Relaxed structures: Fm-3m Cu(111) on Pbcm CaNb2O4(011)

12 cells of Cu(111) on 1 of CaNb2O4(011), with [10-1] along [100]; the film is strained by +0.9% and +0.0% in the plane and −0.2% along its normal. The learned potential PET-MAD placed the film on the substrate, for up to three pairs of terminations. DFT then relaxed up to 6 Å on each side of the interface, with the rest of the substrate held and the rest of the film rigid, and the same atoms of each slab alone.

The strained slab of Fm-3m Cu(111) alone (Cu72), relaxed in r2SCAN+rVV10:
72
Lattice="5.0485 0 0 0 13.2335 0 0 0 24" pbc="T T F"
Cu 1.326 0.661 6.913
Cu 3.85 0.661 6.913
Cu 0.064 2.866 6.913
Cu 2.588 2.866 6.913
Cu 1.326 5.072 6.913
Cu 3.851 5.072 6.913
Cu 0.064 7.277 6.912
Cu 2.588 7.277 6.912
Cu 1.326 9.483 6.913
Cu 3.851 9.483 6.912
Cu 0.064 11.689 6.912
Cu 2.588 11.689 6.912
Cu 0.064 1.403 8.93
Cu 2.588 1.403 8.93
Cu 1.326 3.609 8.93
Cu 3.85 3.608 8.93
Cu 0.064 5.814 8.93
Cu 2.588 5.814 8.93
Cu 1.326 8.019 8.93
Cu 3.85 8.02 8.929
Cu 0.064 10.225 8.93
Cu 2.588 10.225 8.93
Cu 1.326 12.431 8.93
Cu 3.85 12.431 8.93
Cu 1.326 2.128 10.97
Cu 3.85 2.128 10.97
Cu 0.063 4.334 10.97
Cu 2.588 4.334 10.97
Cu 1.326 6.539 10.97
Cu 3.85 6.54 10.97
Cu 0.064 8.745 10.97
Cu 2.588 8.745 10.97
Cu 1.326 10.95 10.97
Cu 3.85 10.95 10.97
Cu 0.064 13.156 10.97
Cu 2.588 13.156 10.97
Cu 1.326 0.681 13.014
Cu 3.85 0.681 13.014
Cu 0.064 2.886 13.014
Cu 2.588 2.886 13.014
Cu 1.326 5.092 13.014
Cu 3.85 5.092 13.014
Cu 0.064 7.297 13.014
Cu 2.588 7.297 13.014
Cu 1.326 9.503 13.014
Cu 3.85 9.503 13.014
Cu 0.064 11.709 13.014
Cu 2.588 11.709 13.014
Cu 0.059 1.429 15.041
Cu 2.583 1.429 15.041
Cu 1.321 3.634 15.041
Cu 3.845 3.634 15.041
Cu 0.059 5.84 15.041
Cu 2.583 5.84 15.041
Cu 1.321 8.046 15.041
Cu 3.845 8.046 15.041
Cu 0.059 10.251 15.041
Cu 2.583 10.251 15.041
Cu 1.321 12.457 15.041
Cu 3.845 12.457 15.041
Cu 1.321 2.17 17.061
Cu 3.846 2.17 17.061
Cu 0.059 4.375 17.061
Cu 2.584 4.375 17.061
Cu 1.321 6.581 17.061
Cu 3.846 6.581 17.061
Cu 0.059 8.787 17.061
Cu 2.584 8.787 17.061
Cu 1.321 10.992 17.061
Cu 3.846 10.992 17.061
Cu 0.059 13.198 17.061
Cu 2.584 13.198 17.061

The interface (Ca18Cu72Nb36O72), relaxed in r2SCAN+rVV10:
198
Lattice="5.0485 0 0 0 13.2335 0 0 0 50.4" pbc="T T F"
Nb 4.106 1.458 7.557
O 2.727 2.743 7.885
O 2.933 9.247 7.909
O 0.102 13.082 8.219
O 4.852 6.518 8.334
Ca 4.219 10.898 8.685
Nb 1.803 0.999 8.795
Ca 4.03 4.421 8.835
Nb 3.43 7.769 8.886
O 0.068 2.232 9.286
O 2.456 5.955 9.463
O 4.973 8.839 9.601
O 2.637 12.461 9.556
Nb 4.286 0.411 10.147
Nb 0.741 6.956 10.149
O 2.596 1.554 10.653
O 2.418 8.133 10.655
O 0.065 11.79 10.81
O 4.994 5.129 10.858
Ca 0.961 2.989 11.405
Nb 3.298 6.341 11.441
Nb 1.765 12.951 11.433
Ca 0.959 9.71 11.478
O 0.058 0.911 12.045
O 5.005 7.534 12.031
O 2.461 4.544 12.173
O 2.582 11.137 12.168
Nb 4.25 12.267 12.722
Nb 0.806 5.721 12.765
O 2.592 0.203 13.303
O 2.487 6.858 13.322
O 5.01 3.856 13.442
O 0.039 10.449 13.491
Ca 4.082 8.311 14.035
Ca 4.082 1.771 14.073
Nb 3.311 5.041 14.054
Nb 1.738 11.658 14.054
O 0.039 12.867 14.617
O 5.01 6.226 14.666
O 2.487 3.224 14.786
O 2.592 9.879 14.805
Nb 0.804 4.359 15.343
Nb 4.245 11.056 15.382
O 2.457 5.536 15.92
O 2.561 12.191 15.939
O 5.01 2.548 16.108
O 0.039 9.188 16.059
Ca 0.966 0.41 16.652
Nb 3.311 3.757 16.671
Ca 0.966 7.104 16.69
Nb 1.738 10.373 16.671
O 5.01 4.966 17.234
O 0.039 11.559 17.283
O 2.457 1.978 17.422
O 2.561 8.556 17.403
Nb 0.804 3.154 17.999
Nb 4.245 9.691 17.96
O 2.592 10.868 18.538
O 2.487 4.289 18.556
O 5.01 1.287 18.676
O 0.039 7.88 18.725
Nb 3.311 2.472 19.288
Ca 4.082 5.742 19.269
Nb 1.738 9.089 19.288
Ca 4.082 12.436 19.307
O 5.01 3.657 19.9
O 0.039 10.298 19.851
O 2.487 0.655 20.02
O 2.592 7.31 20.039
Nb 0.804 1.79 20.577
Nb 4.245 8.486 20.616
O 2.457 2.966 21.155
O 2.561 9.621 21.174
O 0.039 6.619 21.293
O 5.01 13.212 21.342
Nb 3.311 1.188 21.905
Ca 0.966 4.534 21.924
Nb 1.738 7.804 21.905
Ca 0.966 11.074 21.886
O 5.01 2.397 22.469
O 0.039 8.989 22.517
O 2.561 5.987 22.637
O 2.457 12.642 22.656
Nb 0.804 0.585 23.234
Nb 4.245 7.122 23.194
O 2.487 1.72 23.791
O 2.592 8.299 23.772
O 5.01 11.951 23.911
O 0.039 5.311 23.959
Ca 4.082 3.173 24.504
Nb 1.738 6.52 24.523
Ca 4.082 9.867 24.541
Nb 3.311 13.136 24.523
O 5.01 1.088 25.134
O 0.039 7.729 25.086
O 2.592 4.741 25.273
O 2.487 11.319 25.254
Nb 4.248 5.921 25.833
Nb 0.801 12.451 25.816
O 2.452 0.379 26.413
O 2.562 7.059 26.387
O 0.055 4.043 26.485
O 4.995 10.643 26.569
Nb 1.745 5.246 27.116
Ca 0.969 1.961 27.185
Ca 0.955 8.471 27.152
Nb 3.29 11.819 27.163
O 0.045 6.42 27.725
O 4.991 13.017 27.721
O 2.554 3.438 27.857
O 2.399 10.053 27.975
Nb 4.261 4.558 28.359
Nb 0.75 11.214 28.465
O 2.627 5.748 28.965
O 4.959 9.393 29.056
O 2.477 12.224 29.123
O 0.089 2.742 29.177
Nb 1.788 4 29.749
Nb 3.433 10.445 29.818
Ca 4.049 0.504 29.865
Ca 4.197 7.256 29.936
O 0.071 5.129 30.158
O 4.986 11.673 30.242
O 2.694 2.259 30.375
O 2.704 8.832 30.487
Nb 4.204 3.466 30.932
Cu 1.943 2.502 32.441
Cu 3.168 9.088 32.478
Cu 4.487 11.314 32.537
Cu 0.721 0.247 32.745
Cu 0.641 9.084 32.692
Cu 2.004 11.318 32.667
Cu 3.235 0.261 32.812
Cu 0.662 4.668 32.822
Cu 3.106 4.795 32.777
Cu 1.889 6.912 32.773
Cu 4.444 6.891 32.848
Cu 4.561 2.307 33.017
Cu 4.421 9.831 34.646
Cu 1.941 1.047 34.744
Cu 1.929 9.818 34.69
Cu 0.677 11.994 34.707
Cu 0.729 3.225 34.841
Cu 3.195 3.224 34.767
Cu 4.446 5.417 34.818
Cu 1.92 5.462 34.849
Cu 0.664 7.651 34.789
Cu 3.17 7.671 34.761
Cu 3.207 12.005 34.752
Cu 4.473 0.916 34.901
Cu 0.683 1.723 36.841
Cu 3.196 1.731 36.834
Cu 1.953 3.95 36.845
Cu 4.466 3.934 36.836
Cu 0.663 6.161 36.846
Cu 3.204 6.168 36.833
Cu 1.927 8.361 36.822
Cu 4.454 8.364 36.799
Cu 0.666 10.535 36.771
Cu 3.19 10.537 36.787
Cu 1.934 12.749 36.785
Cu 4.464 12.711 36.847
Cu 0.673 0.275 38.87
Cu 3.198 0.275 38.87
Cu 1.935 2.48 38.87
Cu 4.46 2.48 38.87
Cu 0.673 4.686 38.87
Cu 3.198 4.686 38.87
Cu 1.935 6.891 38.87
Cu 4.46 6.891 38.87
Cu 0.673 9.097 38.87
Cu 3.198 9.097 38.87
Cu 1.935 11.303 38.87
Cu 4.46 11.303 38.87
Cu 1.931 1.023 40.897
Cu 4.455 1.023 40.897
Cu 0.668 3.229 40.897
Cu 3.193 3.229 40.897
Cu 1.931 5.434 40.897
Cu 4.455 5.434 40.897
Cu 0.668 7.64 40.897
Cu 3.193 7.64 40.897
Cu 1.931 9.845 40.897
Cu 4.455 9.845 40.897
Cu 0.668 12.051 40.897
Cu 3.193 12.051 40.897
Cu 0.669 1.764 42.917
Cu 3.193 1.764 42.917
Cu 1.931 3.97 42.917
Cu 4.455 3.97 42.917
Cu 0.669 6.175 42.917
Cu 3.193 6.175 42.917
Cu 1.931 8.381 42.917
Cu 4.455 8.381 42.917
Cu 0.669 10.586 42.917
Cu 3.193 10.586 42.917
Cu 1.931 12.792 42.917
Cu 4.455 12.792 42.917

The interface (Ca18Cu72Nb36O72), relaxed in r2SCAN+rVV10:
198
Lattice="5.0485 0 0 0 13.2335 0 0 0 50.4" pbc="T T F"
O 2.546 7.026 7.254
Nb 1.136 8.08 7.855
O 2.453 9.438 8.396
O 4.996 6.479 8.489
O 0.028 13.004 8.527
Ca 4.07 10.926 9.025
Ca 4.182 4.378 9.111
Nb 3.335 7.606 9.104
Nb 1.463 0.903 9.171
O 0.112 2.355 9.642
O 5.025 8.792 9.571
O 2.52 5.774 9.829
O 2.589 12.517 9.784
Nb 4.222 0.464 10.37
Nb 0.819 6.921 10.394
O 2.527 1.562 10.876
O 2.486 8.107 10.952
O 5.032 5.116 11.134
O 0.034 11.787 11.061
Ca 0.973 2.989 11.734
Nb 3.337 6.323 11.714
Ca 0.966 9.692 11.69
Nb 1.741 12.951 11.707
O 0.029 0.912 12.297
O 5.034 7.545 12.266
O 2.559 11.141 12.411
O 2.481 4.543 12.45
Nb 0.822 5.726 13.035
Nb 4.241 12.265 12.976
O 2.592 0.203 13.565
O 2.487 6.858 13.584
O 5.01 3.856 13.704
O 0.039 10.449 13.753
Ca 4.082 1.771 14.335
Nb 3.311 5.041 14.316
Ca 4.082 8.311 14.297
Nb 1.738 11.658 14.316
O 5.01 6.226 14.928
O 0.039 12.867 14.879
O 2.487 3.224 15.048
O 2.592 9.879 15.067
Nb 0.804 4.359 15.605
Nb 4.245 11.056 15.644
O 2.457 5.536 16.183
O 2.561 12.191 16.201
O 0.039 9.188 16.322
O 5.01 2.548 16.37
Ca 0.966 0.41 16.915
Nb 3.311 3.757 16.933
Nb 1.738 10.373 16.933
Ca 0.966 7.104 16.952
O 5.01 4.966 17.497
O 0.039 11.559 17.545
O 2.457 1.978 17.684
O 2.561 8.556 17.665
Nb 4.245 9.691 18.222
Nb 0.804 3.154 18.262
O 2.487 4.289 18.819
O 2.592 10.868 18.8
O 5.01 1.287 18.939
O 0.039 7.88 18.987
Ca 4.082 5.742 19.532
Nb 3.311 2.472 19.55
Nb 1.738 9.089 19.55
Ca 4.082 12.436 19.569
O 0.039 10.298 20.114
O 5.01 3.657 20.162
O 2.487 0.655 20.282
O 2.592 7.31 20.301
Nb 0.804 1.79 20.839
Nb 4.245 8.486 20.879
O 2.457 2.966 21.417
O 2.561 9.621 21.436
O 0.039 6.619 21.556
O 5.01 13.212 21.604
Ca 0.966 11.074 22.149
Nb 3.311 1.188 22.168
Ca 0.966 4.534 22.187
Nb 1.738 7.804 22.168
O 5.01 2.397 22.731
O 0.039 8.989 22.779
O 2.561 5.987 22.9
O 2.457 12.642 22.918
Nb 0.804 0.585 23.496
Nb 4.245 7.122 23.457
O 2.592 8.299 24.034
O 2.487 1.72 24.053
O 0.039 5.311 24.222
O 5.01 11.951 24.173
Ca 4.082 3.173 24.766
Nb 1.738 6.52 24.785
Ca 4.082 9.867 24.804
Nb 3.311 13.136 24.785
O 0.039 7.729 25.348
O 5.01 1.088 25.397
O 2.592 4.741 25.535
O 2.487 11.319 25.517
Nb 0.81 12.472 26.049
Nb 4.231 5.903 26.139
O 2.463 0.426 26.62
O 2.539 7.018 26.698
O 0.018 4.029 26.824
O 5.025 10.655 26.783
Ca 0.976 1.954 27.436
Nb 1.719 5.198 27.449
Ca 0.953 8.466 27.438
Nb 3.334 11.89 27.352
O 5.024 13.093 27.942
O 0.013 6.373 28.046
O 2.472 10.115 28.043
O 2.521 3.374 28.336
Nb 0.816 11.28 28.633
Nb 4.224 4.492 28.748
O 2.541 12.421 29.203
O 0.103 2.71 29.442
O 2.564 5.625 29.357
O 4.985 9.39 29.364
Nb 3.317 10.581 29.887
Ca 4.2 0.653 30.172
Nb 1.52 3.992 30.174
Ca 3.977 7.216 30.285
O 0.017 5.136 30.53
O 2.396 8.813 30.468
O 4.979 11.701 30.469
Nb 0.948 9.955 31.116
O 2.41 11.207 31.61
Cu 1.359 2.387 32.697
Cu 3.853 2.381 32.847
Cu 0.069 4.571 32.777
Cu 2.579 4.549 32.854
Cu 1.322 6.755 33.019
Cu 0.079 0.249 33.104
Cu 2.623 0.263 33.078
Cu 2.602 8.872 33.131
Cu 3.939 11.137 33.074
Cu 3.841 6.709 33.151
Cu 0.017 8.863 33.152
Cu 1.359 11.305 33.307
Cu 0.092 3.076 34.899
Cu 2.599 3.065 34.971
Cu 1.331 5.25 34.985
Cu 3.865 5.207 35.019
Cu 1.349 0.91 35.079
Cu 3.869 0.928 35.092
Cu 2.582 7.463 35.134
Cu 1.334 9.688 35.139
Cu 3.845 9.71 35.141
Cu 0.058 11.943 35.143
Cu 0.071 7.442 35.15
Cu 2.648 11.966 35.169
Cu 0.081 1.619 37.108
Cu 2.602 1.609 37.126
Cu 1.337 3.788 37.064
Cu 3.867 3.78 37.079
Cu 0.076 5.969 37.122
Cu 2.599 5.973 37.102
Cu 3.858 8.206 37.149
Cu 1.332 8.206 37.16
Cu 0.072 10.43 37.157
Cu 2.593 10.435 37.159
Cu 1.335 12.646 37.153
Cu 3.874 12.654 37.169
Cu 0.075 0.144 39.181
Cu 2.599 0.144 39.181
Cu 1.337 2.349 39.181
Cu 3.861 2.349 39.181
Cu 0.075 4.555 39.181
Cu 2.599 4.555 39.181
Cu 1.337 6.761 39.181
Cu 3.861 6.761 39.181
Cu 0.075 8.966 39.181
Cu 2.599 8.966 39.181
Cu 1.337 11.172 39.181
Cu 3.861 11.172 39.181
Cu 1.332 0.892 41.207
Cu 3.856 0.892 41.207
Cu 0.07 3.098 41.207
Cu 2.594 3.098 41.207
Cu 1.332 5.303 41.207
Cu 3.856 5.303 41.207
Cu 0.07 7.509 41.207
Cu 2.594 7.509 41.207
Cu 1.332 9.714 41.207
Cu 3.856 9.714 41.207
Cu 0.07 11.92 41.207
Cu 2.594 11.92 41.207
Cu 0.071 1.633 43.227
Cu 2.595 1.633 43.227
Cu 1.333 3.839 43.227
Cu 3.857 3.839 43.227
Cu 0.071 6.044 43.227
Cu 2.595 6.044 43.227
Cu 1.333 8.25 43.227
Cu 3.857 8.25 43.227
Cu 0.071 10.456 43.227
Cu 2.595 10.456 43.227
Cu 1.333 12.661 43.227
Cu 3.857 12.661 43.227
